Relaxed structures: Imma BaAg2(011) on Pm-3m ZrRh3(111)

4 cells of BaAg2(011) on 4 of ZrRh3(111), with [100] along [1-21]; the film is strained by −2.9% and −4.1% in the plane and +3.8% along its normal. The learned potential PET-MAD placed the film on the substrate, for up to three pairs of terminations. DFT then relaxed up to 6 Å on each side of the interface, with the rest of the substrate held and the rest of the film rigid, and the same atoms of each slab alone.

The interface (32 Ag, 16 Ba, 72 Rh and 24 Zr atoms), relaxed in r2SCAN+rVV10:
144
Lattice="0 9.6067 0 -11.0929 0 0 0 0 38.4" pbc="T T F"
Rh -11.09 1.613 7.501
Zr -8.317 1.602 7.523
Rh -5.544 1.613 7.501
Zr -2.771 1.602 7.523
Rh -9.714 4.001 7.498
Rh -6.923 3.999 7.498
Rh -4.167 4.001 7.498
Rh -1.376 3.999 7.498
Zr -11.09 6.405 7.523
Rh -8.317 6.417 7.501
Zr -5.544 6.405 7.523
Rh -2.771 6.417 7.501
Rh -9.696 8.802 7.498
Rh -6.941 8.804 7.498
Rh -4.149 8.802 7.498
Rh -1.394 8.804 7.498
Rh -9.702 0.806 9.7
Rh -6.938 0.804 9.701
Rh -4.156 0.806 9.7
Rh -1.392 0.804 9.701
Rh -8.32 3.197 9.701
Zr -5.55 3.205 9.703
Rh -2.774 3.197 9.701
Zr -0.004 3.205 9.703
Rh -9.712 5.608 9.701
Rh -6.929 5.609 9.7
Rh -4.165 5.608 9.701
Rh -1.383 5.609 9.7
Zr -8.323 8.009 9.703
Rh -5.547 8 9.701
Zr -2.777 8.009 9.703
Rh 0 8 9.701
Rh -8.32 0 11.961
Zr -5.546 0 11.961
Rh -2.773 0 11.961
Zr 0 0 11.961
Rh -9.706 2.402 11.961
Rh -6.933 2.402 11.961
Rh -4.16 2.402 11.961
Rh -1.387 2.402 11.961
Zr -8.32 4.803 11.961
Rh -5.546 4.803 11.961
Zr -2.773 4.803 11.961
Rh 0 4.803 11.961
Rh -9.706 7.205 11.961
Rh -6.933 7.205 11.961
Rh -4.16 7.205 11.961
Rh -1.387 7.205 11.961
Rh -11.091 1.615 14.227
Zr -8.321 1.599 14.183
Rh -5.546 1.607 14.226
Zr -2.773 1.61 14.199
Rh -9.711 4 14.23
Rh -6.929 3.996 14.224
Rh -4.163 3.999 14.229
Rh -1.384 4.003 14.233
Zr -11.089 6.406 14.193
Rh -8.319 6.412 14.225
Zr -5.547 6.399 14.182
Rh -2.772 6.419 14.224
Rh -9.699 8.802 14.223
Rh -6.944 8.798 14.219
Rh -4.15 8.804 14.229
Rh -1.394 8.803 14.232
Rh -5.549 7.985 16.438
Rh -9.701 0.797 16.454
Rh -6.944 0.792 16.46
Rh -4.154 0.794 16.469
Rh -1.404 0.813 16.464
Rh -8.315 3.175 16.466
Zr -5.552 3.186 16.525
Rh -2.776 3.198 16.494
Zr -0.008 3.203 16.538
Rh -9.705 5.609 16.473
Rh -6.925 5.6 16.458
Rh -4.165 5.602 16.456
Rh -1.382 5.62 16.469
Zr -8.316 7.997 16.532
Rh -0.007 8 16.465
Zr -2.772 8.008 16.552
Zr -0.012 0.041 18.561
Zr -8.29 4.749 18.552
Zr -2.755 4.869 18.564
Zr -5.572 9.542 18.558
Rh -9.722 2.408 18.731
Rh -5.534 4.792 18.727
Rh -11.07 4.866 18.736
Rh -4.199 7.182 18.733
Rh -2.785 0.081 18.759
Rh -6.951 2.36 18.769
Rh -4.183 2.408 18.758
Rh -1.415 2.449 18.806
Rh -6.939 7.149 18.801
Rh -9.69 7.207 18.752
Rh -1.359 7.23 18.785
Rh -8.325 9.558 18.757
Ag -10.989 3.468 20.98
Ag -5.393 6.131 21.029
Ag -5.495 1.315 21.073
Ag -10.993 8.257 21.061
Ag -6.653 3.767 21.165
Ag -1.155 5.84 21.198
Ag -6.71 8.479 21.229
Ag -1.082 1.085 21.277
Ba -8.793 1.249 21.48
Ba -3.252 8.378 21.501
Ba -3.318 3.475 21.654
Ba -8.889 6.047 21.678
Ag -7.841 3.588 23.75
Ag -2.347 1.158 23.822
Ag -2.314 5.989 23.762
Ag -7.905 8.436 23.805
Ba -0.088 3.588 24.538
Ba -5.631 6.003 24.521
Ba -5.633 1.171 24.64
Ba -0.096 8.421 24.595
Ag -8.903 1.224 25.002
Ag -3.349 3.592 25.022
Ag -8.902 5.995 25.025
Ag -3.355 8.366 25.008
Ba -2.595 1.19 27.301
Ba -8.142 3.592 27.301
Ba -2.595 5.993 27.301
Ba -8.142 8.395 27.301
Ag -10.383 1.193 27.412
Ag -4.836 3.594 27.412
Ag -10.383 5.996 27.412
Ag -4.836 8.398 27.412
Ag -5.879 1.192 28.452
Ag -0.332 3.594 28.452
Ag -5.879 5.995 28.452
Ag -0.332 8.397 28.452
Ag -8.357 1.186 29.743
Ag -2.811 3.588 29.743
Ag -8.357 5.99 29.743
Ag -2.811 8.391 29.743
Ag -3.891 1.185 30.468
Ag -9.438 3.586 30.468
Ag -3.891 5.988 30.468
Ag -9.438 8.39 30.468
Ba -0.562 1.185 30.954
Ba -6.109 3.587 30.954
Ba -0.562 5.988 30.954
Ba -6.109 8.39 30.954

The strained slab of Imma BaAg2(011) alone (32 Ag and 16 Ba atoms), relaxed in r2SCAN+rVV10:
48
Lattice="0 9.6067 0 -11.0929 0 0 0 0 23.04" pbc="T T F"
Ba -7.813 1.206 6.652
Ba -2.267 3.607 6.652
Ba -7.813 6.009 6.652
Ba -2.267 8.411 6.652
Ag -4.493 1.205 7.097
Ag -10.04 3.607 7.097
Ag -4.493 6.009 7.097
Ag -10.04 8.41 7.097
Ag -0.004 1.205 7.875
Ag -5.551 3.607 7.875
Ag -0.004 6.009 7.875
Ag -5.551 8.41 7.875
Ag -2.493 1.206 9.136
Ag -8.04 3.608 9.136
Ag -2.493 6.009 9.136
Ag -8.04 8.411 9.136
Ag -9.059 1.206 10.242
Ag -3.513 3.607 10.242
Ag -9.059 6.009 10.242
Ag -3.513 8.411 10.242
Ba -5.755 1.206 10.314
Ba -0.209 3.607 10.314
Ba -5.755 6.009 10.314
Ba -0.209 8.411 10.314
Ba -2.608 1.204 12.718
Ba -8.154 3.606 12.718
Ba -2.608 6.007 12.718
Ba -8.154 8.409 12.718
Ag -10.395 1.207 12.829
Ag -4.848 3.608 12.829
Ag -10.395 6.01 12.829
Ag -4.848 8.412 12.829
Ag -5.891 1.206 13.87
Ag -0.345 3.608 13.87
Ag -5.891 6.01 13.87
Ag -0.345 8.411 13.87
Ag -8.37 1.2 15.161
Ag -2.824 3.602 15.161
Ag -8.37 6.004 15.161
Ag -2.824 8.405 15.161
Ag -3.904 1.199 15.886
Ag -9.45 3.6 15.886
Ag -3.904 6.002 15.886
Ag -9.45 8.404 15.886
Ba -0.575 1.199 16.372
Ba -6.121 3.601 16.372
Ba -0.575 6.003 16.372
Ba -6.121 8.404 16.372
